Relaxed crystal structures

Mo6FeNi3N2 (P21), relaxed in r2SCAN:
{"group": "P2_1", "cell": {"a": 6.634, "b": 6.629, "c": 6.651, "beta": 89.99}, "sites": [["Mo", "2a", 0.0408, 0, 0.4464], ["Mo", "2a", 0.1252, 0.6672, 0.1992], ["Mo", "2a", 0.1991, 0.4141, 0.8796], ["Mo", "2a", 0.2999, 0.3209, 0.3774], ["Mo", "2a", 0.3702, 0.0664, 0.707], ["Mo", "2a", 0.4498, 0.7447, 0.9545], ["Fe", "2a", 0.3234, 0.6906, 0.5707], ["Ni", "2a", 0.0647, 0.8034, 0.815], ["Ni", "2a", 0.1817, 0.0504, 0.0681], ["Ni", "2a", 0.4321, 0.9355, 0.3171], ["N", "2a", 0.1245, 0.2435, 0.6265], ["N", "2a", 0.3755, 0.4919, 0.1256]]}

Pu2Mo2C3 (C2/m), relaxed in r2SCAN:
{"group": "C2/m", "cell": {"a": 11.947, "b": 3.303, "c": 5.756, "beta": 113.75}, "sites": [["Pu", "4i", 0.3935, 0, 0.1854], ["Mo", "4i", 0.1573, 0, 0.3276], ["C", "2a", 0, 0, 0], ["C", "4i", 0.2499, 0, 0.7373]]}
